Relaxed structures from a DFT study of an adlayer of NH2 on Si-terminated IrSi(011) (axes b < a < c)

They can include metastable forms and reference structures, such as a clean host or a free molecule. Learned potentials proposed many of the starting structures, and made any amorphous part.

A slab (H16Ir48N8Si48), relaxed in rev-vdW-DF2 with the first 48 atoms held:
120
Lattice="13.176 0 0 -5.5698 11.9409 0 0 0 25" pbc="T T F"
Si 6.923 2.416 6
Si -0.296 2.818 6
Si 2.237 5.401 6
Si 8.194 5.803 6
Si -2.449 8.386 6
Si 3.507 8.788 6
Si 6.04 11.371 6
Si -1.179 11.774 6
Ir 0.398 0.6 6.788
Ir 4.62 2.107 6.788
Ir 8.888 3.585 6.788
Ir -0.066 5.092 6.788
Ir 4.201 6.571 6.788
Ir 8.423 8.078 6.788
Ir -0.485 9.556 6.788
Ir 3.737 11.063 6.788
Ir 6.696 0.194 7.05
Ir 10.963 1.672 7.05
Ir 2.009 3.179 7.05
Ir 6.277 4.657 7.05
Ir -2.677 6.164 7.05
Ir 1.59 7.643 7.05
Ir 5.812 9.15 7.05
Ir -3.096 10.628 7.05
Si 2.703 0.961 7.837
Si 8.66 1.364 7.837
Si 11.193 3.947 7.837
Si 3.973 4.349 7.837
Si 6.506 6.932 7.837
Si -0.713 7.334 7.837
Si 1.82 9.917 7.837
Si 7.777 10.319 7.837
Si 12.434 0.724 8.916
Si 5.215 1.126 8.916
Si 7.747 3.709 8.916
Si 0.528 4.111 8.916
Si 3.061 6.694 8.916
Si 9.018 7.096 8.916
Si -1.625 9.68 8.916
Si 4.331 10.082 8.916
Ir 10.131 0.415 9.704
Ir 1.222 1.894 9.704
Ir 5.444 3.401 9.704
Ir 9.712 4.879 9.704
Ir 0.758 6.386 9.704
Ir 5.025 7.864 9.704
Ir -3.929 9.371 9.704
Ir 0.339 10.849 9.704
Ir -1.36 2.971 9.875
Ir 2.815 4.478 9.876
Ir -1.866 7.455 9.895
Ir 2.422 8.92 9.875
Ir 6.631 10.471 9.875
Ir -2.266 11.905 9.901
Ir 7.532 1.538 9.977
Ir 7.137 5.992 9.975
Si 3.482 2.266 10.683
Si 9.549 2.646 10.664
Si -1.177 5.246 10.727
Si 4.8 5.627 10.687
Si 7.303 8.282 10.675
Si 0.131 8.602 10.694
Si 2.625 11.207 10.682
Si -4.556 11.594 10.733
Si 8.534 4.938 11.829
Si -3.329 8.339 11.849
Si 0.089 2.021 11.918
Si 5.977 2.362 11.904
Si 1.346 5.417 11.917
Si 3.866 7.97 11.92
Si -0.846 10.94 11.931
Si 5.151 11.353 11.922
Ir 6.774 0.125 12.45
Ir 10.903 1.758 12.435
Ir 5.92 9.119 12.439
Ir 2.125 3.186 12.473
Ir 6.171 4.695 12.456
Ir -2.6 6.091 12.528
Ir 1.526 7.754 12.479
Ir -3.187 10.678 12.545
Ir 8.214 2.677 12.646
Ir 4.072 1.19 12.662
Ir -0.534 4.217 12.738
Ir 3.604 5.732 12.686
Ir 7.898 7.08 12.662
Ir -1.101 8.687 12.675
Ir 3.227 10.164 12.678
Ir 7.403 11.742 12.737
Si 10.353 3.864 13.432
Si 8.073 9.52 13.429
Si 9.016 0.498 13.552
Si 1.799 0.964 13.593
Si 4.313 3.497 13.578
Si -0.344 6.524 13.593
Si 5.576 6.887 13.556
Si 0.901 9.884 13.578
N 8.959 3.505 14.543
N 8.326 8.114 14.553
H 8.378 4.282 14.871
H 9.276 7.923 14.891
H 9.007 2.717 15.213
H 7.592 7.837 15.227
N 9.21 0.603 15.307
N 1.777 1.149 15.323
N 4.469 3.418 15.31
N -0.182 6.568 15.328
N 5.572 7.115 15.312
N 0.775 10.024 15.312
H 10.188 0.561 15.603
H 5.146 8.003 15.592
H 1.77 2.099 15.694
H 5.298 3.824 15.742
H 0.673 6.985 15.7
H 0.689 10.973 15.679
H 4.201 2.547 15.771
H 5.111 6.363 15.832
H 0.108 9.404 15.776
H 3.108 11.846 15.834
H 1.203 0.522 15.885
H -0.444 5.739 15.861

A slab (H16Ir48N8Si48), relaxed in rev-vdW-DF2 with the first 48 atoms held:
120
Lattice="13.176 0 0 -5.5698 11.9409 0 0 0 25" pbc="T T F"
Si 6.923 2.416 6
Si -0.296 2.818 6
Si 2.237 5.401 6
Si 8.194 5.803 6
Si -2.449 8.386 6
Si 3.507 8.788 6
Si 6.04 11.371 6
Si -1.179 11.774 6
Ir 0.398 0.6 6.788
Ir 4.62 2.107 6.788
Ir 8.888 3.585 6.788
Ir -0.066 5.092 6.788
Ir 4.201 6.571 6.788
Ir 8.423 8.078 6.788
Ir -0.485 9.556 6.788
Ir 3.737 11.063 6.788
Ir 6.696 0.194 7.05
Ir 10.963 1.672 7.05
Ir 2.009 3.179 7.05
Ir 6.277 4.657 7.05
Ir -2.677 6.164 7.05
Ir 1.59 7.643 7.05
Ir 5.812 9.15 7.05
Ir -3.096 10.628 7.05
Si 2.703 0.961 7.837
Si 8.66 1.364 7.837
Si 11.193 3.947 7.837
Si 3.973 4.349 7.837
Si 6.506 6.932 7.837
Si -0.713 7.334 7.837
Si 1.82 9.917 7.837
Si 7.777 10.319 7.837
Si 12.434 0.724 8.916
Si 5.215 1.126 8.916
Si 7.747 3.709 8.916
Si 0.528 4.111 8.916
Si 3.061 6.694 8.916
Si 9.018 7.096 8.916
Si -1.625 9.68 8.916
Si 4.331 10.082 8.916
Ir 10.131 0.415 9.704
Ir 1.222 1.894 9.704
Ir 5.444 3.401 9.704
Ir 9.712 4.879 9.704
Ir 0.758 6.386 9.704
Ir 5.025 7.864 9.704
Ir -3.929 9.371 9.704
Ir 0.339 10.849 9.704
Ir 7.504 1.49 9.895
Ir 2.821 4.471 9.874
Ir 7.107 5.936 9.88
Ir 2.441 8.944 9.901
Ir 6.619 10.446 9.88
Ir -2.266 11.909 9.875
Ir -1.344 3.004 9.975
Ir -1.82 7.546 9.976
Si 3.512 2.252 10.693
Si 9.502 2.634 10.683
Si -1.189 5.298 10.657
Si 4.805 5.623 10.697
Si 7.297 8.228 10.684
Si 0.183 8.629 10.722
Si 2.612 11.229 10.733
Si -4.564 11.586 10.687
Si 1.37 5.364 11.835
Si -0.822 10.989 11.838
Si 0.087 1.95 11.908
Si 6.025 2.408 11.935
Si 8.532 4.989 11.917
Si 3.865 7.979 11.934
Si -3.385 8.373 11.907
Si 5.161 11.363 11.918
Ir 2.12 3.144 12.448
Ir -2.594 6.116 12.429
Ir 10.893 1.743 12.464
Ir 6.201 4.754 12.465
Ir 1.501 7.706 12.535
Ir 5.92 9.135 12.459
Ir -3.158 10.714 12.457
Ir 6.797 0.176 12.553
Ir -0.585 4.11 12.634
Ir 4.107 1.212 12.707
Ir 8.288 2.742 12.662
Ir 3.597 5.728 12.703
Ir 7.895 7.186 12.688
Ir -1.158 8.719 12.728
Ir 3.265 10.181 12.728
Ir 7.424 11.682 12.699
Si -0.412 6.504 13.41
Si 0.991 9.897 13.433
Si 10.261 3.912 13.547
Si 9.048 0.562 13.595
Si 1.805 0.905 13.583
Si 4.316 3.513 13.58
Si 5.587 6.9 13.58
Si 8.117 9.469 13.583
N -0.169 5.11 14.549
N -0.388 9.637 14.596
H 0.776 4.911 14.893
H -0.941 10.458 14.868
H -0.916 4.815 15.205
N 9.227 0.581 15.331
N 1.717 1.069 15.315
N 4.485 3.504 15.317
N 10.263 4.104 15.303
N 5.513 7.073 15.31
N 8.309 9.461 15.31
H -0.314 8.963 15.361
H 9.786 4.955 15.611
H 10.167 0.774 15.679
H 2.067 1.934 15.729
H 5.191 4.133 15.703
H 5.753 7.99 15.689
H -4.23 10.133 15.737
H 0.883 0.737 15.799
H 4.532 2.595 15.779
H 9.859 3.306 15.802
H 4.72 6.667 15.807
H 8.267 8.584 15.825
H 3.231 11.76 15.86

A slab (H16Ir48N8Si48), relaxed in rev-vdW-DF2 with the first 48 atoms held:
120
Lattice="13.176 0 0 -5.5698 11.9409 0 0 0 25" pbc="T T F"
Si 6.923 2.416 6
Si -0.296 2.818 6
Si 2.237 5.401 6
Si 8.194 5.803 6
Si -2.449 8.386 6
Si 3.507 8.788 6
Si 6.04 11.371 6
Si -1.179 11.774 6
Ir 0.398 0.6 6.788
Ir 4.62 2.107 6.788
Ir 8.888 3.585 6.788
Ir -0.066 5.092 6.788
Ir 4.201 6.571 6.788
Ir 8.423 8.078 6.788
Ir -0.485 9.556 6.788
Ir 3.737 11.063 6.788
Ir 6.696 0.194 7.05
Ir 10.963 1.672 7.05
Ir 2.009 3.179 7.05
Ir 6.277 4.657 7.05
Ir -2.677 6.164 7.05
Ir 1.59 7.643 7.05
Ir 5.812 9.15 7.05
Ir -3.096 10.628 7.05
Si 2.703 0.961 7.837
Si 8.66 1.364 7.837
Si 11.193 3.947 7.837
Si 3.973 4.349 7.837
Si 6.506 6.932 7.837
Si -0.713 7.334 7.837
Si 1.82 9.917 7.837
Si 7.777 10.319 7.837
Si 12.434 0.724 8.916
Si 5.215 1.126 8.916
Si 7.747 3.709 8.916
Si 0.528 4.111 8.916
Si 3.061 6.694 8.916
Si 9.018 7.096 8.916
Si -1.625 9.68 8.916
Si 4.331 10.082 8.916
Ir 10.131 0.415 9.704
Ir 1.222 1.894 9.704
Ir 5.444 3.401 9.704
Ir 9.712 4.879 9.704
Ir 0.758 6.386 9.704
Ir 5.025 7.864 9.704
Ir -3.929 9.371 9.704
Ir 0.339 10.849 9.704
Ir -1.367 2.968 9.872
Ir 2.814 4.47 9.892
Ir -1.867 7.447 9.893
Ir 2.417 8.914 9.873
Ir -2.251 11.922 9.897
Ir 7.53 1.533 9.977
Ir 7.134 5.986 9.966
Ir 6.664 10.519 9.975
Si 3.481 2.265 10.728
Si 9.542 2.647 10.664
Si -1.178 5.239 10.732
Si 4.803 5.621 10.677
Si 7.303 8.273 10.662
Si 0.123 8.603 10.688
Si 2.616 11.202 10.673
Si -4.512 11.612 10.711
Si 0.043 2.011 11.835
Si 8.529 4.915 11.828
Si -3.34 8.295 11.841
Si 5.975 2.352 11.896
Si 1.326 5.373 11.928
Si 3.832 7.94 11.914
Si -0.861 10.923 11.934
Si 5.092 11.311 11.902
Ir 6.764 0.105 12.444
Ir 10.866 1.718 12.432
Ir 6.166 4.684 12.444
Ir 5.888 9.062 12.427
Ir -2.603 6.058 12.533
Ir 1.497 7.721 12.461
Ir -3.217 10.653 12.512
Ir 8.202 2.66 12.646
Ir 2.102 3.134 12.551
Ir 7.886 7.054 12.648
Ir 4.111 1.181 12.721
Ir -0.552 4.175 12.745
Ir 3.581 5.699 12.659
Ir -1.125 8.667 12.664
Ir 3.2 10.131 12.666
Ir 7.313 11.675 12.712
Si 1.843 0.907 13.426
Si 10.338 3.833 13.442
Si 8.061 9.459 13.408
Si 5.555 6.858 13.546
Si 8.98 0.472 13.555
Si 4.331 3.512 13.593
Si -0.36 6.503 13.591
Si 0.883 9.856 13.571
N 8.938 3.484 14.549
N 0.471 0.644 14.595
N 8.298 8.072 14.559
H -0.077 1.469 14.866
H 8.36 4.266 14.872
H 9.244 7.877 14.904
H 8.978 2.697 15.221
H 7.553 7.789 15.22
N 9.14 0.557 15.316
N 4.499 3.524 15.331
N -0.199 6.545 15.329
N 5.539 7.052 15.305
N 0.757 9.99 15.307
H -5.012 11.914 15.362
H 10.106 0.466 15.638
H 5.086 7.921 15.601
H 5.412 3.774 15.709
H 0.699 6.874 15.687
H 0.586 10.93 15.668
H 5.09 6.273 15.796
H 0.147 9.314 15.772
H 2.999 11.809 15.814
H 4.088 2.754 15.859
H -0.514 5.728 15.852

A slab (H24Ir48N12Si48), relaxed in rev-vdW-DF2 with the first 48 atoms held:
132
Lattice="13.176 0 0 -5.5698 11.9409 0 0 0 25" pbc="T T F"
Si 6.923 2.416 6
Si -0.296 2.818 6
Si 2.237 5.401 6
Si 8.194 5.803 6
Si -2.449 8.386 6
Si 3.507 8.788 6
Si 6.04 11.371 6
Si -1.179 11.774 6
Ir 0.398 0.6 6.788
Ir 4.62 2.107 6.788
Ir 8.888 3.585 6.788
Ir -0.066 5.092 6.788
Ir 4.201 6.571 6.788
Ir 8.423 8.078 6.788
Ir -0.485 9.556 6.788
Ir 3.737 11.063 6.788
Ir 6.696 0.194 7.05
Ir 10.963 1.672 7.05
Ir 2.009 3.179 7.05
Ir 6.277 4.657 7.05
Ir -2.677 6.164 7.05
Ir 1.59 7.643 7.05
Ir 5.812 9.15 7.05
Ir -3.096 10.628 7.05
Si 2.703 0.961 7.837
Si 8.66 1.364 7.837
Si 11.193 3.947 7.837
Si 3.973 4.349 7.837
Si 6.506 6.932 7.837
Si -0.713 7.334 7.837
Si 1.82 9.917 7.837
Si 7.777 10.319 7.837
Si 12.434 0.724 8.916
Si 5.215 1.126 8.916
Si 7.747 3.709 8.916
Si 0.528 4.111 8.916
Si 3.061 6.694 8.916
Si 9.018 7.096 8.916
Si -1.625 9.68 8.916
Si 4.331 10.082 8.916
Ir 10.131 0.415 9.704
Ir 1.222 1.894 9.704
Ir 5.444 3.401 9.704
Ir 9.712 4.879 9.704
Ir 0.758 6.386 9.704
Ir 5.025 7.864 9.704
Ir -3.929 9.371 9.704
Ir 0.339 10.849 9.704
Ir 7.488 1.478 9.878
Ir -1.371 2.959 9.908
Ir 2.813 4.481 9.88
Ir -1.883 7.44 9.898
Ir 2.422 8.921 9.928
Ir 6.619 10.456 9.885
Ir 7.126 5.967 9.981
Ir -2.248 11.928 9.981
Si 3.483 2.299 10.697
Si 9.478 2.639 10.667
Si -1.189 5.252 10.673
Si 4.823 5.619 10.674
Si 7.299 8.277 10.701
Si 0.131 8.58 10.691
Si 2.627 11.212 10.665
Si -4.556 11.594 10.682
Si 5.967 2.33 11.842
Si 8.455 4.882 11.821
Si 1.369 5.378 11.839
Si -3.361 8.262 11.849
Si 0.086 2.09 11.909
Si 3.91 8.021 11.886
Si -0.914 10.82 11.88
Si 5.163 11.353 11.914
Ir 6.727 0.079 12.4
Ir 10.848 1.713 12.434
Ir 2.211 3.177 12.519
Ir 6.09 4.617 12.527
Ir -2.647 5.969 12.482
Ir 1.576 7.715 12.472
Ir 5.991 9.141 12.502
Ir -3.283 10.567 12.506
Ir 4.08 1.041 12.607
Ir 3.619 5.796 12.632
Ir 7.892 7.026 12.621
Ir 7.422 11.785 12.645
Ir 8.224 2.673 12.658
Ir -0.487 4.336 12.668
Ir -1.111 8.576 12.666
Ir 3.231 10.192 12.683
Si 8.899 0.498 13.55
Si 0.835 9.851 13.533
Si 1.806 0.939 13.571
Si 5.61 6.907 13.57
Si 4.236 3.714 13.907
Si 9.828 4.043 13.867
Si 8.029 9.704 13.901
Si -0.7 6.4 13.983
N 4.611 1.972 14.432
N 10.973 2.671 14.37
N 1.033 6.911 14.402
N 8.424 7.975 14.44
H 5.591 1.772 14.661
H -1.245 2.898 14.673
H 1.642 6.125 14.657
H 9.403 7.786 14.692
H 10.538 2.002 15.042
H 1.109 7.669 15.101
H 3.97 1.603 15.158
H 7.776 7.625 15.169
N 9.205 0.555 15.309
N 1.89 1.04 15.333
N 5.704 7.02 15.333
N 0.782 9.82 15.295
N 9.267 4.624 15.446
H 8.406 5.175 15.355
N 7.723 10.345 15.529
N 3.988 4.34 15.552
H 3.538 5.253 15.63
N -1.326 6.369 15.601
H 7.144 11.188 15.561
H 1.447 1.862 15.747
H 5.231 7.825 15.748
H -0.152 9.751 15.704
H 3.897 11.599 15.725
H 1.578 0.186 15.812
H -2.233 5.932 15.801
H 5.444 6.16 15.828
H 1.32 10.548 15.768
H 8.462 0.983 15.864
H 9.089 3.888 16.135
H 3.577 3.7 16.235
H 7.388 9.681 16.231
H -0.745 6.489 16.428

A slab (H24Ir48N12Si48), relaxed in rev-vdW-DF2 with the first 48 atoms held:
132
Lattice="13.176 0 0 -5.5698 11.9409 0 0 0 25" pbc="T T F"
Si 6.923 2.416 6
Si -0.296 2.818 6
Si 2.237 5.401 6
Si 8.194 5.803 6
Si -2.449 8.386 6
Si 3.507 8.788 6
Si 6.04 11.371 6
Si -1.179 11.774 6
Ir 0.398 0.6 6.788
Ir 4.62 2.107 6.788
Ir 8.888 3.585 6.788
Ir -0.066 5.092 6.788
Ir 4.201 6.571 6.788
Ir 8.423 8.078 6.788
Ir -0.485 9.556 6.788
Ir 3.737 11.063 6.788
Ir 6.696 0.194 7.05
Ir 10.963 1.672 7.05
Ir 2.009 3.179 7.05
Ir 6.277 4.657 7.05
Ir -2.677 6.164 7.05
Ir 1.59 7.643 7.05
Ir 5.812 9.15 7.05
Ir -3.096 10.628 7.05
Si 2.703 0.961 7.837
Si 8.66 1.364 7.837
Si 11.193 3.947 7.837
Si 3.973 4.349 7.837
Si 6.506 6.932 7.837
Si -0.713 7.334 7.837
Si 1.82 9.917 7.837
Si 7.777 10.319 7.837
Si 12.434 0.724 8.916
Si 5.215 1.126 8.916
Si 7.747 3.709 8.916
Si 0.528 4.111 8.916
Si 3.061 6.694 8.916
Si 9.018 7.096 8.916
Si -1.625 9.68 8.916
Si 4.331 10.082 8.916
Ir 10.131 0.415 9.704
Ir 1.222 1.894 9.704
Ir 5.444 3.401 9.704
Ir 9.712 4.879 9.704
Ir 0.758 6.386 9.704
Ir 5.025 7.864 9.704
Ir -3.929 9.371 9.704
Ir 0.339 10.849 9.704
Ir -1.368 2.951 9.863
Ir 2.809 4.476 9.872
Ir -1.882 7.435 9.906
Ir 2.422 8.927 9.87
Ir 6.626 10.458 9.886
Ir 7.515 1.501 10.038
Ir 7.137 5.982 9.964
Ir -2.251 11.939 10.014
Si 0.13 8.588 10.649
Si 3.477 2.303 10.679
Si 9.545 2.643 10.674
Si -1.157 5.217 10.745
Si 4.799 5.64 10.659
Si 7.306 8.281 10.702
Si 2.626 11.198 10.716
Si -4.563 11.597 10.696
Si 5.96 2.368 11.837
Si 8.533 4.906 11.826
Si -0.883 10.856 11.835
Si 0.068 2.036 11.902
Si 1.319 5.355 11.885
Si 3.875 8.019 11.91
Si -3.377 8.257 11.851
Si 5.148 11.36 11.913
Ir 6.136 4.678 12.427
Ir 1.532 7.711 12.41
Ir 10.869 1.798 12.452
Ir 2.171 3.138 12.491
Ir 5.954 9.117 12.491
Ir -3.195 10.589 12.486
Ir 8.167 2.671 12.618
Ir 3.573 5.753 12.634
Ir -2.615 6.015 12.559
Ir 7.859 7.02 12.638
Ir -1.112 8.621 12.631
Ir 6.66 0.123 12.669
Ir 4.109 1.109 12.73
Ir 3.21 10.201 12.725
Ir 7.419 11.73 12.671
Ir -0.508 4.232 12.777
Si 1.767 0.966 13.546
Si 5.516 6.874 13.533
Si 9.03 0.532 13.559
Si 4.29 3.582 13.559
Si -0.362 6.519 13.603
Si 0.875 9.747 13.555
Si 10.42 3.863 13.748
Si 7.637 9.549 14.217
N 5.422 0.633 14.3
N 8.785 3.514 14.502
N -3.76 10.038 14.47
N 8.128 7.773 14.597
H 8.191 4.314 14.746
H -3.109 9.325 14.816
H 5.688 1.449 14.864
H 9.087 7.584 14.906
H -0.378 11.775 14.905
N -1.456 3.733 14.968
H -3.664 10.893 15.055
H 8.757 2.775 15.224
H 7.463 7.286 15.221
N 9.192 0.664 15.325
N 1.715 0.876 15.321
H -1.164 2.828 15.336
N 4.593 3.444 15.285
N 5.46 6.966 15.301
N 0.71 9.882 15.307
N -0.198 6.427 15.374
H -1.095 4.541 15.496
H 5.974 10.628 15.524
H 10.151 0.787 15.656
H 0.792 0.99 15.743
H 5.206 4.15 15.694
H 0.766 6.421 15.715
H 4.714 6.406 15.717
H 5.433 7.914 15.69
N 6.819 10.077 15.679
H 2.395 1.456 15.815
H 0.456 9.012 15.776
H 1.486 10.324 15.805
H 3.814 3.236 15.91
H -0.75 7.102 15.906
H 3.161 11.891 15.89
H 7.338 10.411 16.492

A slab (H24Ir48N12Si48), relaxed in rev-vdW-DF2 with the first 48 atoms held:
132
Lattice="13.176 0 0 -5.5698 11.9409 0 0 0 25" pbc="T T F"
Si 6.923 2.416 6
Si -0.296 2.818 6
Si 2.237 5.401 6
Si 8.194 5.803 6
Si -2.449 8.386 6
Si 3.507 8.788 6
Si 6.04 11.371 6
Si -1.179 11.774 6
Ir 0.398 0.6 6.788
Ir 4.62 2.107 6.788
Ir 8.888 3.585 6.788
Ir -0.066 5.092 6.788
Ir 4.201 6.571 6.788
Ir 8.423 8.078 6.788
Ir -0.485 9.556 6.788
Ir 3.737 11.063 6.788
Ir 6.696 0.194 7.05
Ir 10.963 1.672 7.05
Ir 2.009 3.179 7.05
Ir 6.277 4.657 7.05
Ir -2.677 6.164 7.05
Ir 1.59 7.643 7.05
Ir 5.812 9.15 7.05
Ir -3.096 10.628 7.05
Si 2.703 0.961 7.837
Si 8.66 1.364 7.837
Si 11.193 3.947 7.837
Si 3.973 4.349 7.837
Si 6.506 6.932 7.837
Si -0.713 7.334 7.837
Si 1.82 9.917 7.837
Si 7.777 10.319 7.837
Si 12.434 0.724 8.916
Si 5.215 1.126 8.916
Si 7.747 3.709 8.916
Si 0.528 4.111 8.916
Si 3.061 6.694 8.916
Si 9.018 7.096 8.916
Si -1.625 9.68 8.916
Si 4.331 10.082 8.916
Ir 10.131 0.415 9.704
Ir 1.222 1.894 9.704
Ir 5.444 3.401 9.704
Ir 9.712 4.879 9.704
Ir 0.758 6.386 9.704
Ir 5.025 7.864 9.704
Ir -3.929 9.371 9.704
Ir 0.339 10.849 9.704
Ir 7.49 1.493 9.88
Ir -1.374 2.949 9.93
Ir 2.809 4.468 9.879
Ir -1.881 7.434 9.89
Ir 6.621 10.455 9.874
Ir 7.127 5.971 9.989
Ir 2.434 8.943 10.012
Ir -2.254 11.925 9.975
Si 3.486 2.288 10.698
Si 9.506 2.632 10.686
Si -1.198 5.25 10.67
Si 4.827 5.595 10.669
Si 7.308 8.272 10.655
Si 0.118 8.577 10.689
Si 2.621 11.258 10.664
Si -4.59 11.608 10.72
Si 5.958 2.318 11.842
Si 8.449 4.908 11.82
Si 1.335 5.297 11.813
Si 3.844 7.895 11.844
Si -3.341 8.254 11.832
Si 5.16 11.305 11.847
Si 0.01 2.024 11.937
Si -0.865 10.819 11.867
Ir 6.793 0.07 12.439
Ir 5.895 9.061 12.417
Ir 10.747 1.61 12.533
Ir 2.168 3.104 12.507
Ir 6.085 4.618 12.542
Ir -2.659 5.984 12.47
Ir 1.515 7.624 12.467
Ir -3.233 10.586 12.472
Ir 4.088 1.016 12.609
Ir 8.205 2.719 12.617
Ir 3.567 5.709 12.608
Ir 7.863 7.053 12.634
Ir 3.23 10.031 12.582
Ir -0.526 4.296 12.657
Ir -1.102 8.581 12.679
Ir 7.398 11.719 12.75
Si 8.048 9.479 13.43
Si 0.85 9.835 13.52
Si 1.792 0.908 13.58
Si 5.552 6.857 13.554
Si 8.735 0.642 13.844
Si 4.22 3.681 13.907
Si 9.797 4.098 13.861
Si -0.733 6.368 13.976
N 4.601 1.944 14.436
N 10.924 2.724 14.402
N 1.028 6.804 14.395
N 3.74 10.917 14.433
N 8.311 8.066 14.539
H 1.608 5.978 14.586
H 4.748 10.81 14.603
H 5.579 1.746 14.672
H -1.283 2.944 14.672
H 9.259 7.867 14.878
H 1.177 7.504 15.133
H 3.954 1.577 15.158
H 10.466 2.18 15.156
H 7.566 7.79 15.204
H 3.198 10.482 15.192
H 8.385 5.275 15.335
N 5.631 7.011 15.318
N 0.86 9.883 15.297
N 1.904 1.011 15.352
N 9.233 4.706 15.429
N 8.58 1.297 15.502
H 7.974 2.108 15.63
N 3.975 4.301 15.558
H 3.512 5.207 15.637
N -1.346 6.399 15.608
H 5.114 7.795 15.72
H 0.058 9.408 15.72
H 0.877 10.838 15.665
H 1.601 0.167 15.845
H 1.429 1.823 15.753
H -2.268 5.984 15.792
H 5.412 6.146 15.825
H 9.067 3.996 16.147
H 3.565 3.653 16.234
H 8.496 0.656 16.293
H -0.726 6.329 16.414

A slab (H24Ir48N12Si48), relaxed in rev-vdW-DF2 with the first 48 atoms held:
132
Lattice="13.176 0 0 -5.5698 11.9409 0 0 0 25" pbc="T T F"
Si 6.923 2.416 6
Si -0.296 2.818 6
Si 2.237 5.401 6
Si 8.194 5.803 6
Si -2.449 8.386 6
Si 3.507 8.788 6
Si 6.04 11.371 6
Si -1.179 11.774 6
Ir 0.398 0.6 6.788
Ir 4.62 2.107 6.788
Ir 8.888 3.585 6.788
Ir -0.066 5.092 6.788
Ir 4.201 6.571 6.788
Ir 8.423 8.078 6.788
Ir -0.485 9.556 6.788
Ir 3.737 11.063 6.788
Ir 6.696 0.194 7.05
Ir 10.963 1.672 7.05
Ir 2.009 3.179 7.05
Ir 6.277 4.657 7.05
Ir -2.677 6.164 7.05
Ir 1.59 7.643 7.05
Ir 5.812 9.15 7.05
Ir -3.096 10.628 7.05
Si 2.703 0.961 7.837
Si 8.66 1.364 7.837
Si 11.193 3.947 7.837
Si 3.973 4.349 7.837
Si 6.506 6.932 7.837
Si -0.713 7.334 7.837
Si 1.82 9.917 7.837
Si 7.777 10.319 7.837
Si 12.434 0.724 8.916
Si 5.215 1.126 8.916
Si 7.747 3.709 8.916
Si 0.528 4.111 8.916
Si 3.061 6.694 8.916
Si 9.018 7.096 8.916
Si -1.625 9.68 8.916
Si 4.331 10.082 8.916
Ir 10.131 0.415 9.704
Ir 1.222 1.894 9.704
Ir 5.444 3.401 9.704
Ir 9.712 4.879 9.704
Ir 0.758 6.386 9.704
Ir 5.025 7.864 9.704
Ir -3.929 9.371 9.704
Ir 0.339 10.849 9.704
Ir -1.357 2.974 9.891
Ir 2.815 4.474 9.938
Ir -1.879 7.441 9.9
Ir 2.426 8.935 9.88
Ir 6.621 10.452 9.883
Ir 3.322 0.007 10.002
Ir 7.143 5.991 9.965
Ir 7.52 1.506 10.057
Si 3.49 2.295 10.711
Si 9.558 2.638 10.671
Si -1.16 5.225 10.733
Si 4.824 5.639 10.662
Si 7.305 8.283 10.718
Si 0.145 8.598 10.653
Si 2.618 11.203 10.722
Si -4.551 11.579 10.683
Si 8.534 4.922 11.821
Si -3.382 8.268 11.846
Si -0.845 10.907 11.843
Si 0.053 1.971 11.851
Si 5.986 2.387 11.86
Si 1.318 5.431 11.858
Si 3.868 8.029 11.916
Si 5.134 11.327 11.91
Ir 6.151 4.691 12.44
Ir 10.911 1.742 12.452
Ir -2.568 6.045 12.512
Ir 1.536 7.741 12.456
Ir 5.942 9.101 12.51
Ir -3.155 10.595 12.461
Ir 8.222 2.673 12.639
Ir 2.03 3.183 12.589
Ir 3.562 5.736 12.619
Ir -1.111 8.654 12.602
Ir 7.411 11.666 12.646
Ir 6.651 0.177 12.72
Ir 7.878 7.029 12.659
Ir 3.179 10.208 12.74
Ir 4.078 1.18 12.772
Ir -0.502 4.234 12.926
Si 1.769 0.844 13.522
Si 4.314 3.58 13.55
Si 10.351 3.85 13.463
Si 5.513 6.866 13.515
Si 9.042 0.519 13.58
Si -0.347 6.584 13.613
Si 0.852 9.783 13.574
Si 7.666 9.554 14.21
N 5.409 0.668 14.342
N 0.94 3.663 14.344
N -3.691 9.946 14.422
N 8.941 3.514 14.559
N 8.085 7.769 14.644
H -3.059 9.19 14.709
H 5.689 1.476 14.909
H 8.348 4.29 14.87
H 1.339 4.443 14.873
H -0.352 11.788 14.933
H 0.797 2.845 14.953
H 9.017 7.561 15.014
H -3.554 10.743 15.058
H 8.983 2.73 15.235
H 7.365 7.3 15.223
N 9.269 0.674 15.341
N 1.566 0.916 15.275
N 4.506 3.474 15.29
N 5.405 6.967 15.292
N 0.564 9.901 15.311
N -0.186 6.667 15.365
H 10.251 0.689 15.627
H 5.165 7.907 15.622
H 6.025 10.503 15.644
H 0.791 0.408 15.708
H 4.722 6.311 15.678
H 0.725 6.955 15.725
H 0.094 9.094 15.729
N 7.017 10.272 15.688
H 5.07 4.167 15.777
H 8.753 0.015 15.927
H 2.354 1.065 15.905
H 3.774 3.084 15.881
H -0.57 5.896 15.913
H 1.332 10.219 15.904
H 7.257 9.881 16.602
